Relaxed structures from a DFT study of these cases:
- interstitial F in OsAl (Pm-3m)
- a neutral Al vacancy in OsAl (Pm-3m); reconstructed, with one Os atom moved from its own site to a site of Al
- F trapped at a vacancy of Al in OsAl (Pm-3m)
- a neutral Os vacancy in OsAl (Pm-3m)
- F trapped at a vacancy of Os in OsAl (Pm-3m)
- F migration by the interstitial mechanism in OsAl (Pm-3m)

They can include metastable forms, forms that only their symmetry keeps from distorting, and reference structures, such as a clean host or a free molecule. Many lattices were held, and may come from another functional. Learned potentials proposed many of the starting structures, and made any amorphous part.

A supercell (54 Al, 1 F and 54 Os atoms), relaxed in r2SCAN:
109
Lattice="8.9931 0 8.9931 0 8.9931 8.9931 0 -8.9931 8.9931" pbc="T T T"
Al 1.502 -1.479 4.484
Al 1.53 1.499 4.47
Os 2.989 -2.974 5.979
Os 0.006 0.02 6
Os 2.996 0.006 5.997
Os 5.982 0.013 5.995
Os 0.006 2.978 6
Os 2.996 2.991 5.997
Al 1.371 -4.452 7.387
Al 1.483 -1.489 7.483
Al 4.507 -1.503 7.482
Al 1.504 1.498 7.509
Al 4.49 1.498 7.502
Al 1.484 4.486 7.483
Os 3.076 -5.437 8.995
Os 2.987 -3.052 8.995
Os 6.019 -2.976 8.995
Os 3.004 -0.035 8.994
Os 5.976 -0.004 8.995
Os 3.004 3.031 8.994
Os 5.976 3.001 8.995
Al 1.483 -1.488 10.506
Al 4.507 -1.503 10.507
Al 7.493 -1.497 10.499
Al 1.504 1.498 10.48
Al 4.49 1.498 10.487
Al 7.491 1.499 10.467
Al 1.484 4.485 10.507
Al 4.507 4.5 10.507
Al 1.4 -7.495 10.563
Al 1.371 -4.451 10.602
Al 4.639 -4.419 10.633
Al 1.371 7.448 10.602
Os 3.004 -5.972 11.913
Os 2.99 -2.974 12.011
Os 6.033 -2.959 12.04
Os 8.968 -3.033 12.026
Os 0.006 0.02 11.99
Os 2.996 0.006 11.992
Os 5.982 0.013 11.995
Os 8.964 0.01 12.012
Os 0.006 2.977 11.99
Os 2.996 2.99 11.991
Os 5.982 2.984 11.995
Os 8.964 2.987 12.012
Os 2.99 5.971 12.011
Os 6.033 5.956 12.04
Al 4.461 -7.495 13.464
Al 1.502 -4.518 13.477
Al 4.486 -4.511 13.479
Al 7.505 -4.533 13.489
Al 1.502 -1.478 13.505
Al 4.485 -1.485 13.504
Al 7.505 -1.464 13.493
Al 1.53 1.498 13.519
Al 4.461 1.499 13.518
Al 7.497 1.498 13.485
Al 1.502 4.475 13.505
Al 4.485 4.482 13.504
Al 7.505 4.461 13.493
Al 4.486 7.508 13.479
Os 6.033 -3.037 14.942
Os 6.033 6.034 14.943
Os 5.982 -6.009 14.988
Os 8.964 -6.006 14.971
Os 2.99 -3.022 14.972
Os 8.968 -2.964 14.956
Os 6.026 0.012 14.958
Os 6.026 2.985 14.958
Os 8.969 5.961 14.956
Os 3.004 -0.025 15.068
Os 3.004 3.021 15.069
Al 4.639 -1.577 16.349
Al 4.639 4.574 16.349
Al 1.371 -1.545 16.38
Al 1.4 1.498 16.418
Al 4.575 1.499 16.421
Al 7.492 -7.495 16.515
Al 4.507 -4.493 16.475
Al 7.492 -4.499 16.484
Al 7.486 -1.486 16.489
Al 7.475 1.499 16.519
Al 7.486 4.483 16.489
Al 7.493 7.496 16.484
Os 8.991 -5.947 17.988
Os 6.019 -3.02 17.988
Os 8.983 -2.97 17.988
Os 2.987 -2.944 17.988
Os 3.076 -0.559 17.988
Os 5.925 -0.023 17.988
Os 8.99 0.004 17.988
F 2.538 1.499 17.983
Os 5.925 3.02 17.988
Os 8.99 2.993 17.988
Os 8.983 5.967 17.988
Os 8.991 8.944 17.988
Al 7.493 -4.499 19.492
Al 7.486 -1.486 19.486
Al 7.475 1.498 19.456
Al 7.486 4.483 19.486
Al 4.639 -1.577 19.626
Al 4.574 1.498 19.553
Os 3.004 -0.024 20.906
Os 8.968 -2.964 21.019
Os 6.026 0.012 21.017
Os 6.026 2.985 21.017
Al 7.505 -1.463 22.483
Al 7.497 1.499 22.491
Os 8.964 0.009 23.964

A supercell (53 Al, 1 F and 54 Os atoms), relaxed in r2SCAN:
108
Lattice="8.9931 0 8.9931 0 8.9931 8.9931 0 -8.9931 8.9931" pbc="T T T"
Os 2.98 0.016 3.023
Os 0.017 2.98 3.023
Os 1.68 1.68 4.337
Al 1.5 -1.532 4.494
Os 0.087 0.087 5.91
Os 0.002 -2.984 5.998
Os 3.003 -2.998 6.001
Os 2.996 -0.024 6.018
Os 5.989 -0.024 6.016
Os 2.975 2.975 6.009
Al 1.471 -4.477 7.487
Al 1.494 -1.501 7.492
Al 4.497 -1.52 7.516
Al 1.493 1.492 7.522
Al 4.508 1.485 7.503
Al 1.485 4.508 7.503
Os 0.009 -6.002 9.009
Os 2.991 -3.023 9.026
Os 2.999 -0.004 8.99
Os 6.003 0.008 8.988
Os 8.989 -0.004 9.005
Os 2.992 2.992 8.998
Os 5.993 2.991 8.993
Os 0.008 6.003 8.988
Os 2.991 5.993 8.993
Al 1.446 -4.465 10.447
Al 1.505 -7.489 10.486
Al 4.535 -4.46 10.451
Al 1.459 -1.489 10.469
Al 4.53 -1.484 10.465
Al 7.485 -1.508 10.488
Al 1.494 1.493 10.506
Al 4.49 1.495 10.502
Al 7.488 1.493 10.492
Al 1.496 4.49 10.502
Al 4.496 4.495 10.491
Al 1.494 7.488 10.492
F 3.643 -5.322 11.926
Os 0.01 -3.025 11.989
Os 5.984 -3.009 11.992
Os 8.992 -2.99 11.987
Os 2.998 -2.867 11.987
Os 2.991 -0.031 11.99
Os 6.003 -0.002 11.987
Os 8.986 -0.007 11.993
Os 2.985 2.985 12.003
Os 5.995 2.999 11.988
Os 2.999 5.995 11.988
Os 5.993 5.993 11.991
Al 4.527 -7.539 13.522
Al 1.452 -4.466 13.524
Al 4.538 -4.456 13.518
Al 7.507 -4.463 13.521
Al 1.465 -1.494 13.517
Al 4.53 -1.486 13.521
Al 7.502 -1.491 13.494
Al 1.493 1.492 13.486
Al 4.492 1.492 13.487
Al 7.461 1.5 13.487
Al 1.492 4.492 13.487
Al 4.497 4.497 13.487
Al 7.48 4.504 13.496
Al 4.504 7.48 13.496
Os 5.956 -5.995 14.958
Os 8.992 -5.997 14.99
Os 2.999 -3.038 14.958
Os 6.012 -2.981 15.01
Os 2.997 -0.002 14.99
Os 6.009 0.002 14.991
Os 2.995 2.995 14.993
Os 5.995 3.002 14.994
Os 8.969 2.996 15.011
Os 6 6 14.991
Os 8.969 5.989 15.009
Al 7.491 -7.484 16.481
Al 4.522 -4.472 16.514
Al 7.493 -4.514 16.481
Al 1.509 -1.502 16.481
Al 4.479 -1.501 16.482
Al 7.521 -1.471 16.455
Al 1.477 1.476 16.48
Al 4.516 1.471 16.48
Al 7.492 1.494 16.485
Al 4.518 4.518 16.482
Al 7.473 4.496 16.509
Al 7.498 7.499 16.496
Os 2.998 2.998 17.917
Os 6.009 -2.984 17.972
Os 8.97 -2.985 17.967
Os 2.992 0.009 18.002
Os 6.008 -0.023 17.967
Os 8.992 -0.002 17.968
Os 5.971 2.991 18.019
Os 8.99 2.998 17.983
Os 6.008 6.008 17.974
Al 4.527 1.447 19.442
Al 7.471 -4.479 19.465
Al 4.515 -1.522 19.466
Al 7.496 -1.497 19.501
Al 7.505 1.458 19.462
Al 7.509 4.529 19.458
Os 5.969 0.01 20.982
Os 8.989 -0.005 20.987
Os 6.125 2.996 20.98
Os 8.964 2.99 20.984
Al 7.491 -1.502 22.468
Al 7.5 1.464 22.511
Os 8.982 -0.012 23.996

A supercell (54 Al, 1 F and 53 Os atoms), relaxed in r2SCAN:
108
Lattice="8.9931 0 8.9931 0 8.9931 8.9931 0 -8.9931 8.9931" pbc="T T T"
Os 0.001 -0.008 3.024
Al 1.517 -1.508 4.501
Al 1.511 1.508 4.493
Os 0.001 -2.996 5.995
Os 0.001 0 5.991
Os 2.996 0.002 6
Os 0.001 2.994 5.989
Al 1.51 -4.493 7.489
Al 1.496 -1.495 7.499
Al 4.492 -1.514 7.483
Al 1.49 1.5 7.503
Al 4.494 1.514 7.484
Al 1.532 4.479 7.463
F 0 8.34 8.344
Os 0.001 -5.977 8.986
Os 2.998 -6.002 9.001
Os 0.001 -2.994 8.993
Os 2.993 -2.994 8.993
Os 0.001 0.011 9.012
Os 2.992 0.003 8.994
Os 5.947 0.002 8.995
Os 0.001 3.025 9.001
Os 2.996 2.994 8.994
Os 5.997 2.991 9.001
Os 0.001 5.855 9
Os 2.958 6.021 8.996
Al 1.484 -7.511 10.473
Al 1.507 -4.498 10.495
Al 4.504 -4.49 10.474
Al 1.495 -1.494 10.494
Al 4.492 -1.513 10.502
Al 7.466 -1.511 10.537
Al 1.494 1.503 10.494
Al 4.49 1.511 10.498
Al 7.511 1.482 10.473
Al 1.531 4.483 10.525
Al 4.492 4.503 10.474
Al 1.529 7.482 10.537
Os 0.001 -6.01 11.975
Os 2.999 -5.999 11.985
Os 5.981 -5.99 11.994
Os 0.001 -3.005 11.989
Os 3.006 -3.007 11.985
Os 5.981 -3.002 12.009
Os 0.001 0.008 12.019
Os 3 0.002 11.989
Os 5.996 0.008 11.98
Os 0.001 3.003 11.997
Os 3.015 3.003 11.994
Os 5.996 2.994 11.985
Os 0.001 6.005 11.98
Os 3.014 5.991 12.009
Os 5.989 5.986 11.985
Al 4.502 -7.506 13.496
Al 1.499 -4.505 13.482
Al 4.488 -4.502 13.486
Al 7.501 -4.497 13.491
Al 1.537 -1.537 13.471
Al 4.492 -1.483 13.496
Al 7.478 -1.508 13.494
Al 1.537 1.54 13.476
Al 4.493 1.487 13.496
Al 7.484 1.508 13.486
Al 1.494 4.496 13.491
Al 4.507 4.491 13.486
Al 7.496 4.488 13.482
Al 4.503 7.511 13.496
Os 0.001 0.006 14.837
Os 3.004 -6.001 14.98
Os 5.981 -5.976 14.986
Os 0.001 -2.987 14.996
Os 3.012 -3.009 14.978
Os 5.991 -3.001 14.986
Os 2.959 0.004 15.012
Os 5.999 0.002 14.993
Os 0.001 2.982 14.997
Os 3.014 3.017 14.986
Os 5.991 2.992 14.98
Os 3.004 5.992 14.986
Os 5.983 5.984 14.978
Al 7.464 -7.447 16.478
Al 4.49 -4.491 16.508
Al 7.485 -4.493 16.482
Al 1.526 -1.524 16.462
Al 4.503 -1.513 16.476
Al 7.5 -1.494 16.492
Al 1.531 1.546 16.478
Al 4.501 1.514 16.478
Al 7.505 1.5 16.496
Al 4.505 4.503 16.508
Al 7.463 4.479 16.456
Al 7.468 7.469 16.461
Os 6.002 -2.994 17.986
Os 3.048 0.002 17.989
Os 6.003 0.003 17.987
Os 5.999 2.994 17.987
Os 6.037 6.021 17.989
Al 7.488 -4.498 19.488
Al 4.503 -1.513 19.495
Al 7.5 -1.494 19.487
Al 4.505 1.511 19.491
Al 7.501 1.503 19.487
Al 7.464 4.483 19.518
Os 2.999 0.008 20.973
Os 5.995 0.002 20.983
Al 7.458 -1.537 22.464
Al 7.458 1.54 22.469
Os 6.036 0.004 24.005

A supercell (54 Al, 1 F and 53 Os atoms), relaxed in r2SCAN:
108
Lattice="8.9931 0 8.9931 0 8.9931 8.9931 0 -8.9931 8.9931" pbc="T T T"
Os 0.004 0.004 3.054
Al 1.52 -1.517 4.498
Al 1.518 1.516 4.501
Os 0.003 -2.994 5.994
Os 0.003 0.002 5.992
Os 3 0.001 5.99
Os 6.022 0.002 6.028
Os 0.003 2.995 5.994
Os 0.005 6.018 6.028
Al 1.507 -4.497 7.487
Al 1.504 -1.491 7.498
Al 4.479 -1.535 7.461
Al 1.505 1.498 7.497
Al 4.485 1.535 7.465
Al 1.536 4.483 7.464
Os 0.002 -2.991 8.989
Os 2.994 -3.003 8.99
Os 6.012 -2.978 8.99
F 8.241 -0.511 8.985
Os 0.014 0.012 8.99
Os 3.031 0.007 8.99
Os 5.85 0.001 8.99
Os 0.011 3.014 8.99
Os 3.001 3 8.989
Os 0.012 5.867 8.989
Os 2.988 6 8.99
Al 1.487 -7.508 10.471
Al 1.507 -4.497 10.492
Al 4.494 -4.5 10.478
Al 1.504 -1.491 10.481
Al 4.479 -1.535 10.518
Al 7.48 -1.525 10.511
Al 1.505 1.498 10.482
Al 4.485 1.535 10.514
Al 7.478 1.554 10.525
Al 1.536 4.483 10.515
Al 4.499 4.497 10.476
Al 1.538 7.483 10.505
Os 2.988 -8.987 11.984
Os 0.011 -6.004 11.985
Os 2.996 -5.998 11.984
Os 5.987 -5.997 11.991
Os 0.003 -2.994 11.985
Os 2.995 -3.008 11.993
Os 5.989 -3.008 11.999
Os 0.003 0.002 11.988
Os 3 0.001 11.989
Os 6.022 0.002 11.951
Os 0.003 2.995 11.985
Os 3.004 3.003 12
Os 5.99 3.019 12.004
Os 0.005 6.018 11.952
Os 3.016 5.992 11.998
Os 5.993 5.992 11.992
Al 4.502 -7.505 13.489
Al 1.489 -4.492 13.492
Al 4.491 -4.498 13.476
Al 7.513 -4.492 13.48
Al 1.52 -1.517 13.481
Al 4.502 -1.485 13.481
Al 7.479 -1.517 13.492
Al 1.518 1.517 13.478
Al 4.502 1.488 13.484
Al 7.477 1.519 13.492
Al 1.489 4.501 13.481
Al 4.491 4.495 13.495
Al 7.513 4.501 13.492
Al 4.502 7.508 13.491
Os 0.005 0.004 14.924
Os 3.004 -5.991 14.972
Os 5.989 -5.974 14.968
Os 3.016 -3.001 14.974
Os 5.993 -3.001 14.98
Os 2.988 0.006 14.988
Os 5.998 0.001 14.987
Os 0.011 2.989 14.987
Os 2.997 2.996 14.988
Os 5.987 2.996 14.981
Os 2.994 5.986 14.98
Os 5.989 5.985 14.973
Al 7.477 -7.439 16.447
Al 4.499 -4.496 16.496
Al 7.487 -4.491 16.474
Al 1.539 -1.51 16.466
Al 4.5 -1.506 16.476
Al 7.499 -1.495 16.488
Al 1.488 1.486 16.501
Al 4.495 1.504 16.48
Al 7.501 1.501 16.491
Al 4.495 4.494 16.494
Al 7.462 4.479 16.461
Al 7.48 7.468 16.461
Os 6.009 -6.009 17.983
Os 8.987 -5.973 17.983
Os 6 -2.992 17.983
Os 3.016 -0.008 17.983
Os 5.997 0 17.983
Os 2.985 2.985 17.983
Os 5.99 2.99 17.983
Al 7.487 -4.491 19.491
Al 4.5 -1.506 19.489
Al 7.499 -1.495 19.477
Al 4.495 1.504 19.485
Al 7.501 1.501 19.475
Al 7.462 4.479 19.504
Os 5.998 0.001 20.978
Al 7.478 -1.517 22.474
Al 7.477 1.519 22.473
